Relaxed structures from a DFT study of benzene adsorbed on amorphous SiO2 with 4.1 OH per nm²

They can include metastable forms and reference structures, such as a clean host or a free molecule. Learned potentials proposed many of the starting structures, and made any amorphous part.

A slab (C6H18O60Si29), relaxed in r2SCAN+rVV10 with the first 34 atoms held:
113
Lattice="12.0481 0 0 -0.1842 12.0409 0 0 0 32" pbc="T T F"
H 6.495 8.504 5
H 1.397 2.37 5.221
H 5.891 4.253 5.189
H 11.44 11.547 5.236
O 0.269 11.591 5.618
O 0.771 2.226 5.933
O 8.161 3.645 6.092
H 10.633 4.226 6.212
Si 6.606 3.958 6.436
Si 6.571 8.685 6.449
Si 0.771 0.764 6.654
O 7.192 10.182 6.744
H 2.94 4.14 6.884
Si 9.444 3.98 7.027
O 5.941 2.668 7.147
O 7.549 7.546 7.092
O 5.076 8.57 7.086
O 2.237 0.405 7.21
O 6.488 5.182 7.481
O 9.145 0.083 7.704
O 11.695 0.874 7.784
O 9.067 5.368 7.81
O 3.884 10.753 7.875
O 9.703 2.679 7.951
Si 7.654 6.183 7.968
Si 7.948 10.878 8
Si 3.326 0.06 8.346
Si 10.2 1.178 8.301
Si 4.285 9.267 8.312
O 8.806 9.659 8.647
O 2.967 8.441 8.835
O 6.863 11.426 9.101
O 5.329 9.28 9.562
O 2.308 11.819 9.685
Si 3.017 4.296 8.328
O 3.027 5.892 8.452
O 4.473 1.162 8.66
Si 5.366 2.514 8.669
O 4.383 3.744 8.99
O 1.803 3.599 9.147
O 7.32 6.42 9.536
Si 2.853 7.017 9.565
O 6.526 2.619 9.814
O 10.347 1.097 9.903
Si 9.193 9.472 10.215
O 1.404 6.784 10.256
O 11.722 3.283 10.537
O 10.677 10.002 10.5
O 4.132 7.028 10.577
Si 1.291 3.318 10.661
O 8.998 7.96 10.718
Si 7.104 11.489 10.705
O 9.036 3.179 10.785
Si 10.451 2.368 10.913
Si 4.957 8.401 10.91
O 7.962 0.859 11.043
Si 7.604 2.431 11.016
Si 7.653 7.081 10.967
Si 2.005 0.286 11.137
O 8.173 10.357 11.105
O 1.938 1.917 11.199
O 0.331 11.785 11.373
O 6.402 7.993 11.494
O 1.68 4.581 11.629
Si 1.176 6.129 11.728
O 5.86 11.32 11.725
O 3.962 9.262 11.843
Si 11.418 10.581 11.812
O 7.939 6.043 12.167
O 11.709 6.162 12.322
O 2.763 11.635 12.27
O 10.735 1.837 12.403
O 0.212 9.322 12.371
O 7.117 2.753 12.527
O 1.961 7.196 12.684
O 10.358 11.232 12.879
Si 3.365 10.281 12.952
H 4.176 2.328 13.121
H 5.094 4.61 13.367
Si 1.166 8.457 13.36
Si 5.954 11.265 13.377
Si 10.309 0.711 13.472
H 8.003 10.372 13.454
Si 8.247 6.435 13.729
O 8.757 0.955 13.82
C 3.677 3.045 13.763
Si 11.204 6.593 13.825
O 9.706 7.17 13.763
O 7.132 10.242 13.848
Si 7.382 1.85 13.885
C 4.195 4.329 13.904
O 2.275 9.504 13.878
O 4.569 10.673 13.936
O 6.239 0.712 13.954
H 7.016 8.292 14.144
H 2.121 1.677 14.343
C 2.526 2.677 14.447
O 7.105 7.355 14.376
O 0.155 7.747 14.418
O 8.37 5.075 14.613
C 3.561 5.248 14.732
O 11.275 0.95 14.752
H 11.92 4.708 14.832
O 11.144 5.283 14.792
H 3.971 6.245 14.843
H 9.282 4.88 14.885
H 7.527 3.69 15.091
O 7.291 2.748 15.196
C 1.896 3.594 15.285
C 2.412 4.881 15.426
H 11.146 0.412 15.535
H 1.027 3.28 15.858
H 1.932 5.591 16.092

A slab (C6H18O60Si29), relaxed in r2SCAN+rVV10 with the first 34 atoms held:
113
Lattice="12.0481 0 0 -0.1842 12.0409 0 0 0 32" pbc="T T F"
H 6.495 8.504 5
H 1.397 2.37 5.221
H 5.891 4.253 5.189
H 11.44 11.547 5.236
O 0.269 11.591 5.618
O 0.771 2.226 5.933
O 8.161 3.645 6.092
H 10.633 4.226 6.212
Si 6.606 3.958 6.436
Si 6.571 8.685 6.449
Si 0.771 0.764 6.654
O 7.192 10.182 6.744
H 2.94 4.14 6.884
Si 9.444 3.98 7.027
O 5.941 2.668 7.147
O 7.549 7.546 7.092
O 5.076 8.57 7.086
O 2.237 0.405 7.21
O 6.488 5.182 7.481
O 9.145 0.083 7.704
O 11.695 0.874 7.784
O 9.067 5.368 7.81
O 3.884 10.753 7.875
O 9.703 2.679 7.951
Si 7.654 6.183 7.968
Si 7.948 10.878 8
Si 3.326 0.06 8.346
Si 10.2 1.178 8.301
Si 4.285 9.267 8.312
O 8.806 9.659 8.647
O 2.967 8.441 8.835
O 6.863 11.426 9.101
O 5.329 9.28 9.562
O 2.308 11.819 9.685
Si 3.017 4.296 8.328
O 3.027 5.892 8.452
O 4.473 1.162 8.66
Si 5.366 2.514 8.67
O 4.383 3.744 8.99
O 1.803 3.599 9.147
O 7.32 6.42 9.536
Si 2.853 7.018 9.565
O 6.526 2.62 9.815
O 10.347 1.097 9.903
Si 9.193 9.472 10.215
O 1.404 6.784 10.256
O 11.722 3.283 10.537
O 10.676 10.002 10.499
O 4.132 7.028 10.577
Si 1.291 3.318 10.661
O 8.998 7.96 10.718
Si 7.104 11.489 10.705
O 9.036 3.179 10.785
Si 10.451 2.367 10.913
Si 4.957 8.401 10.91
O 7.963 0.859 11.041
Si 7.605 2.431 11.016
Si 7.652 7.081 10.967
Si 2.005 0.286 11.137
O 8.173 10.358 11.105
O 1.939 1.917 11.199
O 0.33 11.787 11.371
O 6.402 7.993 11.494
O 1.68 4.581 11.63
Si 1.176 6.13 11.728
O 5.86 11.321 11.726
O 3.962 9.263 11.843
Si 11.419 10.581 11.811
O 7.939 6.043 12.166
O 11.709 6.163 12.322
O 2.761 11.635 12.27
O 10.735 1.837 12.404
O 0.216 9.323 12.367
O 7.118 2.752 12.528
O 1.961 7.196 12.684
O 10.36 11.23 12.88
Si 3.365 10.281 12.952
H 4.16 2.307 13.137
H 5.101 4.582 13.349
Si 1.166 8.457 13.358
Si 5.954 11.265 13.377
Si 10.31 0.709 13.472
H 8.003 10.371 13.455
Si 8.246 6.435 13.729
O 8.756 0.951 13.818
C 3.672 3.036 13.771
Si 11.203 6.595 13.824
O 9.705 7.171 13.762
O 7.131 10.241 13.849
Si 7.383 1.848 13.885
C 4.202 4.316 13.894
O 2.275 9.504 13.878
O 4.569 10.674 13.936
O 6.239 0.712 13.956
H 7.016 8.292 14.144
H 2.105 1.691 14.375
O 7.104 7.355 14.376
O 0.154 7.75 14.416
C 2.52 2.688 14.465
O 8.37 5.074 14.612
C 3.581 5.252 14.712
O 11.274 0.95 14.752
H 11.922 4.712 14.833
O 11.145 5.285 14.792
H 4 6.247 14.809
H 9.283 4.88 14.885
H 7.53 3.689 15.091
O 7.297 2.747 15.197
C 1.903 3.621 15.295
C 2.431 4.905 15.417
H 11.148 0.41 15.534
H 1.036 3.322 15.878
H 1.961 5.628 16.075

A slab (C6H18O60Si29), relaxed in r2SCAN+rVV10 with the first 34 atoms held:
113
Lattice="12.0481 0 0 -0.1842 12.0409 0 0 0 32" pbc="T T F"
H 6.495 8.504 5
H 1.397 2.37 5.221
H 5.891 4.253 5.189
H 11.44 11.547 5.236
O 0.269 11.591 5.618
O 0.771 2.226 5.933
O 8.161 3.645 6.092
H 10.633 4.226 6.212
Si 6.606 3.958 6.436
Si 6.571 8.685 6.449
Si 0.771 0.764 6.654
O 7.192 10.182 6.744
H 2.94 4.14 6.884
Si 9.444 3.98 7.027
O 5.941 2.668 7.147
O 7.549 7.546 7.092
O 5.076 8.57 7.086
O 2.237 0.405 7.21
O 6.488 5.182 7.481
O 9.145 0.083 7.704
O 11.695 0.874 7.784
O 9.067 5.368 7.81
O 3.884 10.753 7.875
O 9.703 2.679 7.951
Si 7.654 6.183 7.968
Si 7.948 10.878 8
Si 3.326 0.06 8.346
Si 10.2 1.178 8.301
Si 4.285 9.267 8.312
O 8.806 9.659 8.647
O 2.967 8.441 8.835
O 6.863 11.426 9.101
O 5.329 9.28 9.562
O 2.308 11.819 9.685
Si 3.015 4.295 8.328
O 3.023 5.892 8.453
O 4.473 1.162 8.66
Si 5.366 2.514 8.669
O 4.382 3.744 8.99
O 1.802 3.598 9.148
O 7.319 6.42 9.535
Si 2.853 7.018 9.566
O 6.526 2.621 9.813
O 10.346 1.096 9.903
Si 9.193 9.471 10.215
O 1.406 6.785 10.261
O 11.722 3.281 10.541
O 10.678 9.997 10.499
O 4.133 7.027 10.576
Si 1.29 3.316 10.662
O 8.997 7.959 10.717
Si 7.103 11.489 10.705
O 9.037 3.178 10.789
Si 10.45 2.365 10.916
Si 4.957 8.401 10.91
O 7.961 0.859 11.041
Si 7.603 2.431 11.016
Si 7.651 7.081 10.966
Si 2.004 0.284 11.137
O 8.174 10.358 11.105
O 1.938 1.915 11.199
O 0.33 11.782 11.373
O 6.402 7.994 11.494
O 1.681 4.578 11.631
Si 1.177 6.127 11.732
O 5.86 11.319 11.725
O 3.961 9.261 11.843
Si 11.419 10.576 11.812
O 7.936 6.043 12.166
O 11.709 6.161 12.323
O 2.76 11.632 12.271
O 10.735 1.831 12.406
O 0.217 9.318 12.368
O 7.112 2.752 12.526
O 1.963 7.188 12.693
O 10.358 11.224 12.879
Si 3.364 10.278 12.953
H 4.094 2.279 13.196
Si 1.166 8.452 13.362
H 8 10.368 13.45
Si 5.952 11.265 13.377
Si 10.305 0.703 13.471
H 4.986 4.561 13.527
Si 8.244 6.436 13.728
O 8.751 0.948 13.812
C 3.573 2.974 13.843
Si 11.198 6.594 13.823
O 9.702 7.174 13.758
O 7.13 10.242 13.849
Si 7.38 1.848 13.882
O 2.275 9.501 13.88
O 4.568 10.672 13.936
O 6.234 0.712 13.954
C 4.076 4.256 14.033
H 7.012 8.293 14.144
H 2.009 1.581 14.341
O 7.103 7.356 14.376
O 0.151 7.746 14.418
C 2.406 2.579 14.486
O 8.368 5.077 14.613
O 11.263 0.937 14.758
H 11.907 4.709 14.838
O 11.13 5.284 14.789
H 9.283 4.884 14.883
C 3.415 5.147 14.871
H 3.813 6.144 15.022
H 7.534 3.688 15.087
O 7.295 2.747 15.193
C 1.748 3.466 15.335
H 11.138 0.383 15.53
C 2.253 4.751 15.529
H 0.864 3.131 15.87
H 1.756 5.436 16.206

A slab (C6H18O60Si29), relaxed in r2SCAN+rVV10 with the first 34 atoms held:
113
Lattice="12.0481 0 0 -0.1842 12.0409 0 0 0 32" pbc="T T F"
H 6.495 8.504 5
H 1.397 2.37 5.221
H 5.891 4.253 5.189
H 11.44 11.547 5.236
O 0.269 11.591 5.618
O 0.771 2.226 5.933
O 8.161 3.645 6.092
H 10.633 4.226 6.212
Si 6.606 3.958 6.436
Si 6.571 8.685 6.449
Si 0.771 0.764 6.654
O 7.192 10.182 6.744
H 2.94 4.14 6.884
Si 9.444 3.98 7.027
O 5.941 2.668 7.147
O 7.549 7.546 7.092
O 5.076 8.57 7.086
O 2.237 0.405 7.21
O 6.488 5.182 7.481
O 9.145 0.083 7.704
O 11.695 0.874 7.784
O 9.067 5.368 7.81
O 3.884 10.753 7.875
O 9.703 2.679 7.951
Si 7.654 6.183 7.968
Si 7.948 10.878 8
Si 3.326 0.06 8.346
Si 10.2 1.178 8.301
Si 4.285 9.267 8.312
O 8.806 9.659 8.647
O 2.967 8.441 8.835
O 6.863 11.426 9.101
O 5.329 9.28 9.562
O 2.308 11.819 9.685
Si 3.016 4.295 8.328
O 3.023 5.892 8.452
O 4.472 1.163 8.66
Si 5.366 2.514 8.669
O 4.383 3.744 8.989
O 1.803 3.598 9.148
O 7.319 6.42 9.535
Si 2.853 7.018 9.566
O 6.526 2.62 9.813
O 10.346 1.096 9.903
Si 9.193 9.471 10.215
O 1.405 6.785 10.26
O 11.722 3.281 10.539
O 10.677 9.998 10.499
O 4.133 7.027 10.576
Si 1.29 3.316 10.662
O 8.996 7.959 10.718
Si 7.104 11.489 10.705
O 9.036 3.178 10.787
Si 10.45 2.366 10.914
Si 4.956 8.401 10.91
O 7.96 0.859 11.043
Si 7.603 2.432 11.016
Si 7.651 7.081 10.966
Si 2.004 0.284 11.137
O 8.174 10.358 11.104
O 1.939 1.916 11.2
O 0.331 11.783 11.373
O 6.401 7.994 11.494
O 1.68 4.579 11.631
Si 1.176 6.128 11.731
O 5.859 11.317 11.724
O 3.959 9.261 11.842
Si 11.418 10.578 11.812
O 7.936 6.043 12.166
O 11.708 6.162 12.322
O 2.761 11.633 12.271
O 10.736 1.834 12.405
O 0.214 9.32 12.37
O 7.114 2.753 12.526
O 1.962 7.19 12.69
O 10.357 11.228 12.878
Si 3.364 10.279 12.952
H 4.095 2.273 13.201
Si 1.165 8.454 13.361
Si 5.954 11.263 13.376
Si 10.307 0.707 13.471
H 5.017 4.55 13.476
H 8.003 10.37 13.453
Si 8.244 6.436 13.728
O 8.754 0.955 13.817
C 3.589 2.987 13.839
Si 11.198 6.594 13.823
O 9.702 7.174 13.758
O 7.132 10.242 13.848
Si 7.38 1.849 13.883
O 2.275 9.502 13.879
O 4.569 10.671 13.935
O 6.236 0.711 13.952
C 4.109 4.268 13.998
H 7.015 8.293 14.145
H 2.015 1.624 14.382
O 7.102 7.355 14.376
O 0.152 7.747 14.418
C 2.424 2.62 14.502
O 8.368 5.076 14.612
O 11.269 0.94 14.755
H 11.909 4.713 14.841
C 3.468 5.183 14.823
O 11.132 5.285 14.79
H 9.281 4.882 14.882
H 3.879 6.178 14.948
H 7.529 3.689 15.089
O 7.288 2.748 15.194
C 1.787 3.532 15.339
H 11.15 0.384 15.527
C 2.308 4.815 15.5
H 0.907 3.218 15.894
H 1.823 5.522 16.166
